Relaxed structures from a DFT study of one H2 molecule in fluorosilicate glass (SiOF) with 7% F (modelled as Si36F8O68)

They can include metastable forms, forms that only their symmetry keeps from distorting, and reference structures, such as a clean host or a free molecule. Many lattices were held, and may come from another functional. Learned potentials proposed many of the starting structures, and made any amorphous part.

A cell of the film with one added H2 (8 F, 2 H, 68 O and 36 Si atoms), relaxed in r2SCAN+rVV10:
114
Lattice="11.9523 0.2526 0.0195 0.2552 12.1574 0.1109 0.0205 0.1107 12.0461" pbc="T T T"
O 4.258 2.711 0.034
Si 3.6 1.246 0.15
O 8.882 10.148 0.178
F 4.395 6.921 0.39
O 1.057 8.792 0.649
Si 7.447 10.058 0.928
O 9.394 1.015 0.999
O 7.933 6.28 0.953
O 10.548 8.273 1.118
O 3.856 10.441 1.069
O 3.446 0.787 1.704
O 7.417 8.688 1.77
Si 11.909 8.818 1.829
O 7.234 11.267 1.98
Si 7.602 7.168 2.261
Si 3.404 11.421 2.292
O 11.508 10.242 2.496
Si 9.789 1.071 2.558
O 11.347 0.694 2.749
O 1.856 11.209 2.669
O 6.207 6.701 2.942
O 0.597 7.589 2.917
O 9.511 2.538 3.165
F 3.505 4.37 3.237
Si 0.349 11.196 3.213
O 8.775 7.06 3.367
Si 7.69 11.513 3.507
O 9.16 12.164 3.516
O 4.252 11.067 3.612
F 6.401 0.359 4.042
O 4.426 8.471 3.979
Si 5.461 7.251 4.268
O 11.073 6.25 4.378
Si 0.222 7.167 4.429
O 7.706 10.143 4.357
O 9.015 4.705 4.505
H 2.05 1.54 4.583
Si 9.092 3.112 4.61
Si 9.47 6.234 4.561
Si 4.026 4.548 4.715
Si 4.239 9.907 4.724
H 2.734 1.294 4.752
O 12.186 11.216 4.828
O 4.667 6.013 4.912
O 7.619 2.603 5.032
O 5.105 3.394 5.006
O 1.503 6.624 5.239
O 11.538 8.681 5.224
O 6.592 7.88 5.264
Si 6.909 9.442 5.588
O 2.88 9.909 5.579
O 10.134 2.618 5.737
O 2.796 4.413 5.748
O 5.471 10.172 5.744
Si 6.43 3.242 5.897
Si 11.682 10.133 5.915
O 9.125 6.89 5.994
F 6.874 4.696 6.38
Si 1.856 5.547 6.391
O 10.237 10.535 6.514
O 0.038 0.983 6.898
O 7.76 9.626 6.926
O 0.543 4.876 7.022
O 0.804 9.806 7.112
Si 2.383 10.185 7.09
Si 10.615 2.06 7.165
O 6.161 2.371 7.213
F 2.63 6.314 7.538
O 2.53 11.758 7.458
Si 9.242 6.96 7.595
Si 9.212 9.878 7.584
F 2.243 2.156 7.678
Si 1.368 0.845 7.805
O 9.495 1.127 7.855
O 9.763 8.426 8.048
O 3.253 9.3 8.118
O 10.933 3.305 8.155
Si 11.462 4.819 8.238
O 10.234 5.841 8.161
F 7.806 6.734 8.215
Si 6.565 2.289 8.764
O 9.034 10.883 8.825
Si 8.71 0.307 9.018
O 7.161 0.805 9.054
O 7.754 3.349 9.157
O 0.877 0.7 9.321
F 0.238 4.746 9.606
O 5.274 2.683 9.662
Si 3.287 8.939 9.692
O 4.041 7.53 9.934
O 1.736 8.915 10.171
O 9.386 0.54 10.459
O 4.064 10.102 10.502
O 8.545 5.414 10.637
Si 8.12 3.868 10.661
O 4.694 5.081 10.733
Si 0.866 0.596 10.924
O 6.482 7.058 10.9
O 11.15 9.61 10.927
Si 5.23 3.581 11.024
Si 4.917 6.664 10.974
O 9.007 7.926 11.074
O 9.352 3.044 11.27
Si 0.777 9.601 11.264
O 4.561 0.258 11.439
Si 7.985 6.713 11.402
O 1.085 11.182 11.412
O 2.159 1.335 11.518
O 11.526 1.595 11.543
Si 9.919 1.569 11.578
O 6.769 3.678 11.563
Si 9.908 9.046 11.815
Si 4.761 10.804 11.765
O 6.258 10.217 11.91

A cell of the film with one added H2 (8 F, 2 H, 68 O and 36 Si atoms), relaxed in r2SCAN+rVV10:
114
Lattice="11.9523 0.2526 0.0195 0.2552 12.1574 0.1109 0.0205 0.1107 12.0461" pbc="T T T"
O 4.26 2.73 0.039
Si 3.607 1.263 0.161
O 8.88 10.16 0.187
F 4.409 6.941 0.397
O 1.061 8.798 0.649
O 7.932 6.286 0.948
Si 7.443 10.065 0.934
O 9.397 1.036 1
O 10.55 8.283 1.119
O 3.85 10.458 1.067
O 3.456 0.802 1.715
O 7.412 8.691 1.769
Si 11.914 8.824 1.83
H 6.655 2.744 1.952
O 7.227 11.271 1.989
Si 7.602 7.171 2.258
Si 3.409 11.434 2.296
H 6.278 2.447 2.523
O 11.519 10.249 2.497
Si 9.788 1.083 2.561
O 11.345 0.701 2.748
O 1.861 11.232 2.684
O 6.21 6.701 2.942
O 0.599 7.592 2.917
O 9.518 2.546 3.178
F 3.529 4.367 3.228
Si 0.35 11.206 3.217
O 8.778 7.064 3.361
Si 7.693 11.514 3.515
O 9.16 12.171 3.513
O 4.258 11.071 3.612
O 4.43 8.474 3.976
F 6.405 0.349 4.069
Si 5.465 7.254 4.267
O 11.072 6.255 4.379
Si 0.222 7.171 4.43
O 7.718 10.141 4.359
O 9.009 4.713 4.513
Si 9.094 3.121 4.621
Si 9.469 6.242 4.561
Si 4.035 4.549 4.71
Si 4.245 9.909 4.723
O 12.183 11.224 4.832
O 4.669 6.017 4.913
O 5.112 3.396 5.012
O 7.627 2.603 5.051
O 1.502 6.626 5.24
O 11.541 8.688 5.223
O 6.595 7.881 5.263
Si 6.915 9.443 5.589
O 2.884 9.91 5.577
O 10.139 2.635 5.749
O 2.794 4.41 5.73
O 5.477 10.174 5.742
Si 6.433 3.242 5.909
Si 11.682 10.137 5.918
O 9.125 6.908 5.989
F 6.873 4.695 6.396
Si 1.858 5.543 6.385
O 10.24 10.536 6.524
O 11.979 1.227 6.931
O 7.76 9.629 6.929
O 0.547 4.872 7.02
O 0.808 9.808 7.111
Si 2.386 10.19 7.086
Si 10.611 2.065 7.175
O 6.154 2.368 7.22
O 2.53 11.765 7.445
F 2.64 6.303 7.531
F 2.233 2.161 7.649
Si 9.24 6.965 7.591
Si 9.211 9.882 7.591
Si 1.367 0.847 7.804
O 9.484 1.138 7.859
O 10.232 5.84 8.146
O 9.759 8.429 8.058
O 3.257 9.311 8.119
O 10.94 3.306 8.169
Si 11.464 4.824 8.236
F 7.803 6.735 8.208
Si 6.562 2.295 8.771
O 9.03 10.891 8.83
Si 8.706 0.315 9.025
O 7.157 0.814 9.072
O 7.751 3.359 9.152
O 0.902 0.707 9.329
F 0.235 4.768 9.604
O 5.27 2.699 9.664
Si 3.288 8.958 9.695
O 4.04 7.549 9.944
O 1.736 8.939 10.171
O 9.391 0.548 10.463
O 4.065 10.124 10.5
O 8.55 5.428 10.63
Si 8.122 3.883 10.653
O 4.691 5.1 10.739
Si 0.872 0.61 10.932
O 6.487 7.072 10.893
O 11.149 9.627 10.932
Si 5.228 3.599 11.025
Si 4.92 6.682 10.978
O 9.01 7.939 11.076
O 9.351 3.056 11.264
Si 0.777 9.617 11.269
O 4.566 0.276 11.447
Si 7.988 6.725 11.398
O 1.084 11.197 11.426
O 2.161 1.348 11.536
O 11.529 1.614 11.537
Si 9.922 1.584 11.577
O 6.77 3.697 11.555
Si 9.909 9.06 11.82
Si 4.761 10.822 11.768
O 6.256 10.228 11.915

A cell of the film with one added H2 (8 F, 2 H, 68 O and 36 Si atoms), relaxed in r2SCAN+rVV10:
114
Lattice="11.9523 0.2526 0.0195 0.2552 12.1574 0.1109 0.0205 0.1107 12.0461" pbc="T T T"
O 4.274 2.696 0.046
Si 3.604 1.237 0.148
O 8.885 10.156 0.184
F 4.415 6.967 0.406
O 1.057 8.786 0.642
O 7.93 6.29 0.949
Si 7.448 10.06 0.931
O 9.403 1 0.985
O 10.547 8.267 1.107
O 3.863 10.43 1.076
O 3.431 0.779 1.7
O 7.421 8.694 1.778
Si 11.909 8.807 1.821
O 7.227 11.272 1.977
Si 7.605 7.172 2.262
Si 3.404 11.412 2.293
Si 9.797 1.062 2.545
O 11.508 10.227 2.495
O 11.351 0.678 2.741
O 1.858 11.192 2.674
O 6.211 6.701 2.943
O 0.602 7.577 2.904
O 9.529 2.533 3.146
Si 0.349 11.18 3.212
F 3.445 4.386 3.321
O 8.779 7.064 3.365
Si 7.687 11.521 3.503
O 9.16 12.166 3.507
O 4.25 11.078 3.619
F 6.398 0.367 4.036
O 4.44 8.484 3.968
Si 5.471 7.264 4.266
O 11.076 6.241 4.364
Si 0.23 7.151 4.416
O 7.708 10.155 4.357
O 9.023 4.697 4.474
Si 9.105 3.106 4.589
Si 9.475 6.226 4.551
Si 4.244 9.912 4.725
Si 4.032 4.574 4.773
O 12.188 11.203 4.828
O 4.676 6.041 4.932
O 7.632 2.587 5.007
O 5.128 3.427 5.018
O 1.511 6.589 5.212
O 11.559 8.664 5.224
O 6.605 7.889 5.26
Si 6.914 9.451 5.587
O 2.884 9.896 5.58
O 10.143 2.621 5.723
O 5.473 10.174 5.746
Si 6.467 3.256 5.883
O 2.847 4.445 5.86
Si 11.69 10.117 5.915
O 9.135 6.874 5.99
F 6.973 4.702 6.326
Si 1.835 5.562 6.417
O 10.245 10.517 6.512
O 0.044 0.985 6.891
O 7.761 9.631 6.926
O 0.516 4.864 7.006
O 0.811 9.796 7.114
Si 2.389 10.176 7.091
Si 10.616 2.056 7.151
O 6.188 2.415 7.215
O 2.531 11.753 7.448
F 2.508 6.395 7.582
Si 9.237 6.953 7.591
Si 9.214 9.874 7.585
F 2.25 2.146 7.681
Si 1.371 0.837 7.803
O 9.493 1.12 7.829
H 5.431 5.592 7.867
O 9.755 8.419 8.049
H 4.789 5.327 8.136
O 3.263 9.299 8.121
O 10.921 3.295 8.154
Si 11.448 4.81 8.234
O 10.221 5.834 8.171
F 7.795 6.731 8.2
Si 6.576 2.311 8.768
O 9.035 10.887 8.821
Si 8.711 0.314 9.004
O 7.164 0.821 9.046
O 7.769 3.361 9.168
O 0.875 0.683 9.317
F 0.238 4.737 9.595
O 5.282 2.705 9.665
Si 3.283 8.934 9.695
O 4.026 7.521 9.949
O 1.729 8.924 10.162
O 9.396 0.556 10.44
O 4.063 10.093 10.508
O 8.556 5.422 10.643
Si 8.13 3.877 10.673
O 4.676 5.085 10.797
Si 0.871 0.595 10.921
O 6.481 7.053 10.888
O 11.146 9.62 10.925
Si 5.236 3.585 11.04
Si 4.914 6.672 10.993
O 8.998 7.94 11.068
O 9.361 3.053 11.283
Si 0.775 9.605 11.262
O 4.565 0.246 11.443
Si 7.984 6.721 11.399
O 1.088 11.184 11.422
O 2.169 1.337 11.501
O 11.535 1.602 11.537
Si 9.928 1.573 11.57
O 6.777 3.686 11.571
Si 9.906 9.052 11.812
Si 4.764 10.793 11.77
O 6.262 10.207 11.909

A cell of the film with one added H2 (8 F, 2 H, 68 O and 36 Si atoms), relaxed in r2SCAN+rVV10:
114
Lattice="11.9523 0.2526 0.0195 0.2552 12.1574 0.1109 0.0205 0.1107 12.0461" pbc="T T T"
O 4.253 2.717 0.04
Si 3.596 1.251 0.156
O 8.878 10.156 0.183
F 4.394 6.92 0.397
O 1.053 8.779 0.653
Si 7.444 10.063 0.935
O 9.391 1.028 1.009
O 7.925 6.285 0.956
O 10.539 8.277 1.123
O 3.854 10.445 1.076
H 10.516 4.955 1.158
H 11.193 5.047 1.455
O 3.438 0.793 1.711
O 7.415 8.692 1.776
Si 11.904 8.811 1.834
O 7.23 11.271 1.987
Si 7.602 7.173 2.267
Si 3.405 11.425 2.3
O 11.515 10.237 2.503
Si 9.79 1.072 2.568
O 1.859 11.214 2.686
O 11.348 0.691 2.75
O 0.589 7.577 2.92
O 6.209 6.705 2.952
O 9.518 2.535 3.187
F 3.523 4.38 3.231
Si 0.349 11.194 3.22
O 8.778 7.065 3.368
Si 7.691 11.515 3.514
O 9.163 12.16 3.52
O 4.255 11.075 3.62
O 4.429 8.479 3.983
F 6.407 0.364 4.051
Si 5.462 7.258 4.276
O 11.071 6.245 4.393
Si 0.22 7.162 4.436
O 7.705 10.145 4.363
O 9.004 4.709 4.506
Si 9.096 3.118 4.626
Si 9.467 6.236 4.565
Si 4.034 4.553 4.712
Si 4.241 9.913 4.731
O 12.184 11.217 4.836
O 4.665 6.022 4.921
O 5.115 3.402 5.005
O 7.626 2.601 5.052
O 1.504 6.619 5.241
O 11.543 8.68 5.23
O 6.591 7.885 5.275
Si 6.908 9.447 5.597
O 2.88 9.91 5.584
O 2.796 4.405 5.736
O 10.138 2.644 5.761
O 5.471 10.178 5.753
Si 6.433 3.246 5.905
Si 11.682 10.132 5.922
O 9.12 6.896 5.996
F 6.876 4.699 6.39
Si 1.862 5.54 6.39
O 10.238 10.534 6.521
O 0.046 0.999 6.908
O 7.758 9.633 6.935
O 0.553 4.872 7.032
O 0.805 9.807 7.118
Si 2.383 10.187 7.094
Si 10.622 2.074 7.183
O 6.15 2.379 7.221
F 2.649 6.304 7.53
O 2.529 11.762 7.456
Si 9.24 6.963 7.597
Si 9.211 9.881 7.592
F 2.25 2.152 7.715
Si 1.369 0.843 7.822
O 9.505 1.135 7.869
O 9.759 8.428 8.055
O 3.253 9.305 8.124
O 10.944 3.311 8.183
Si 11.469 4.829 8.248
O 10.238 5.845 8.155
F 7.807 6.732 8.219
Si 6.562 2.292 8.77
O 9.038 10.89 8.832
Si 8.713 0.314 9.026
O 7.163 0.81 9.056
O 7.748 3.356 9.162
O 0.87 0.674 9.333
F 0.24 4.777 9.616
O 5.27 2.682 9.669
Si 3.283 8.946 9.699
O 4.032 7.535 9.944
O 1.731 8.93 10.175
O 9.381 0.545 10.472
O 4.061 10.109 10.509
O 8.542 5.419 10.644
Si 8.114 3.874 10.666
O 4.687 5.085 10.735
Si 0.86 0.593 10.938
O 6.477 7.062 10.9
O 11.145 9.615 10.933
Si 5.224 3.585 11.027
Si 4.911 6.667 10.979
O 9 7.933 11.079
O 9.346 3.051 11.276
Si 0.772 9.604 11.275
O 4.559 0.262 11.449
Si 7.979 6.72 11.405
O 1.077 11.183 11.444
O 2.156 1.337 11.521
O 11.523 1.603 11.549
Si 9.915 1.578 11.587
O 6.762 3.684 11.567
Si 9.902 9.052 11.821
Si 4.758 10.809 11.773
O 6.255 10.22 11.917

A cell of the film with one added H2 (8 F, 2 H, 68 O and 36 Si atoms), relaxed in r2SCAN+rVV10:
114
Lattice="11.9523 0.2526 0.0195 0.2552 12.1574 0.1109 0.0205 0.1107 12.0461" pbc="T T T"
Si 3.601 1.247 0.096
O 8.893 10.163 0.166
F 4.387 6.916 0.359
O 1.057 8.774 0.626
O 7.932 6.301 0.932
Si 7.453 10.072 0.907
O 9.404 1.043 0.976
O 3.867 10.441 1.039
O 10.544 8.264 1.086
O 3.407 0.791 1.647
O 7.412 8.706 1.753
Si 11.905 8.802 1.803
O 7.233 11.285 1.953
Si 7.607 7.188 2.242
Si 3.397 11.424 2.252
Si 9.8 1.083 2.536
O 11.506 10.226 2.471
O 1.854 11.194 2.639
O 11.352 0.684 2.718
O 6.218 6.711 2.93
O 0.588 7.569 2.891
O 9.546 2.549 3.155
Si 0.347 11.182 3.183
F 3.455 4.399 3.282
O 8.786 7.094 3.342
Si 7.69 11.533 3.48
O 9.16 12.184 3.488
O 4.243 11.09 3.579
O 4.438 8.492 3.941
F 6.398 0.377 4.012
Si 5.469 7.273 4.25
O 7.711 10.166 4.333
O 8.982 4.727 4.449
O 11.066 6.237 4.367
Si 0.215 7.154 4.405
Si 9.461 6.247 4.535
Si 9.09 3.138 4.581
Si 4.025 4.58 4.741
Si 4.239 9.925 4.688
O 12.187 11.206 4.799
O 4.675 6.045 4.911
O 7.616 2.614 4.981
O 5.104 3.419 5.003
O 1.498 6.617 5.217
O 6.597 7.907 5.246
O 11.525 8.672 5.19
O 2.88 9.906 5.545
Si 6.908 9.471 5.565
O 10.115 2.688 5.741
O 5.468 10.198 5.707
O 2.826 4.45 5.813
Si 6.443 3.25 5.87
Si 11.676 10.122 5.883
O 9.113 6.895 5.97
F 6.896 4.699 6.36
Si 1.853 5.583 6.408
O 10.236 10.537 6.483
O 0.054 1.056 6.852
O 7.749 9.663 6.908
O 0.547 4.905 7.043
O 0.8 9.781 7.077
Si 2.374 10.181 7.052
Si 10.622 2.107 7.15
O 6.197 2.366 7.182
O 2.489 11.761 7.396
F 2.596 6.399 7.541
Si 9.224 6.974 7.571
Si 9.208 9.896 7.559
Si 1.349 0.842 7.792
O 9.526 1.142 7.834
F 2.266 2.131 7.756
O 9.746 8.44 8.022
H 4.873 12.078 8.009
O 10.216 5.859 8.144
O 3.253 9.32 8.091
O 10.937 3.331 8.167
Si 11.452 4.851 8.246
F 7.787 6.752 8.189
H 5.402 11.776 8.436
Si 6.589 2.304 8.738
O 9.051 10.902 8.802
Si 8.751 0.325 9.005
O 7.211 0.84 9.066
O 7.759 3.389 9.121
O 0.81 0.628 9.287
O 5.286 2.691 9.621
F 0.207 4.795 9.623
Si 3.288 8.952 9.665
O 4.035 7.538 9.906
O 1.737 8.942 10.146
O 9.444 0.539 10.44
O 4.074 10.105 10.476
Si 8.125 3.886 10.632
O 8.553 5.431 10.624
O 4.692 5.086 10.693
Si 0.859 0.588 10.895
Si 4.912 6.669 10.942
O 6.477 7.064 10.874
O 11.152 9.617 10.905
Si 5.233 3.587 10.983
O 8.994 7.948 11.046
O 9.357 3.052 11.23
Si 0.777 9.606 11.251
O 4.582 0.259 11.414
O 2.18 1.331 11.417
Si 7.981 6.729 11.38
O 1.078 11.186 11.434
O 11.55 1.625 11.536
O 6.77 3.687 11.528
Si 9.941 1.589 11.557
Si 4.774 10.807 11.738
Si 9.908 9.055 11.791
O 6.272 10.221 11.88
O 4.279 2.825 12.037

A cell of the film with one added H2 (8 F, 2 H, 68 O and 36 Si atoms), relaxed in r2SCAN+rVV10:
114
Lattice="11.9523 0.2526 0.0195 0.2552 12.1574 0.1109 0.0205 0.1107 12.0461" pbc="T T T"
O 4.298 2.698 0.066
Si 3.646 1.23 0.181
O 8.94 10.127 0.218
F 4.439 6.904 0.423
O 1.11 8.761 0.691
O 9.451 1.002 1.042
O 7.983 6.26 0.993
Si 7.503 10.04 0.965
O 3.915 10.424 1.104
O 10.601 8.245 1.156
O 3.482 0.771 1.735
O 7.465 8.669 1.805
Si 11.961 8.791 1.87
O 7.293 11.249 2.017
Si 7.653 7.151 2.3
Si 3.454 11.402 2.324
O 11.559 10.216 2.533
Si 9.848 1.052 2.6
O 1.908 11.176 2.703
O 11.405 0.671 2.786
O 6.258 6.682 2.982
O 0.647 7.565 2.962
O 9.574 2.517 3.215
Si 0.402 11.169 3.249
F 3.53 4.364 3.298
O 8.826 7.049 3.405
Si 7.749 11.493 3.545
O 4.301 11.059 3.648
O 9.219 12.144 3.556
O 4.482 8.462 4.008
F 6.46 0.338 4.08
Si 5.512 7.239 4.305
O 11.12 6.228 4.423
O 7.764 10.123 4.393
O 9.055 4.69 4.535
Si 0.268 7.146 4.474
H 1.872 1.517 4.613
Si 9.516 6.218 4.6
H 2.573 1.275 4.698
Si 9.138 3.099 4.651
Si 4.068 4.543 4.769
Si 4.293 9.895 4.757
O 0.285 10.94 4.846
O 5.148 3.386 5.049
O 4.713 6.008 4.957
O 7.662 2.589 5.062
O 1.545 6.607 5.292
O 6.642 7.866 5.302
O 11.58 8.662 5.264
Si 6.961 9.428 5.625
O 2.934 9.889 5.612
O 10.171 2.618 5.792
O 2.851 4.409 5.818
O 5.525 10.161 5.776
Si 6.477 3.227 5.933
O 9.169 6.872 6.033
Si 11.73 10.113 5.954
F 6.924 4.679 6.419
Si 1.9 5.54 6.453
O 10.289 10.519 6.558
O 0.075 0.969 6.939
O 7.809 9.613 6.963
O 0.591 4.862 7.083
O 0.857 9.783 7.147
Si 2.434 10.169 7.121
Si 10.655 2.048 7.214
O 6.21 2.353 7.248
O 2.574 11.745 7.476
F 2.664 6.319 7.599
Si 9.283 6.943 7.635
Si 9.26 9.862 7.625
F 2.278 2.137 7.728
Si 1.408 0.822 7.841
O 9.535 1.113 7.9
O 9.807 8.408 8.089
O 10.98 3.287 8.212
O 10.272 5.822 8.202
O 3.307 9.293 8.154
Si 11.503 4.805 8.292
F 7.846 6.719 8.253
Si 6.61 2.27 8.8
O 9.08 10.866 8.867
Si 8.752 0.29 9.061
O 7.202 0.786 9.095
O 7.798 3.331 9.194
O 0.919 0.65 9.356
O 5.315 2.67 9.691
F 0.268 4.739 9.665
Si 3.343 8.929 9.728
O 4.097 7.52 9.968
O 1.794 8.905 10.211
O 9.427 0.52 10.504
O 4.122 10.092 10.536
Si 8.164 3.848 10.699
O 8.591 5.393 10.676
O 4.741 5.067 10.765
O 6.533 7.041 10.941
Si 0.912 0.569 10.96
Si 4.966 6.65 11.009
O 11.205 9.583 10.966
Si 5.272 3.565 11.055
O 9.058 7.904 11.113
O 9.396 3.025 11.308
Si 0.83 9.578 11.309
Si 8.035 6.693 11.442
O 4.616 0.245 11.478
O 2.208 1.313 11.54
O 1.13 11.159 11.468
Si 9.967 1.552 11.617
O 11.575 1.578 11.572
O 6.809 3.66 11.597
Si 4.819 10.792 11.801
Si 9.962 9.022 11.855
O 6.317 10.205 11.944
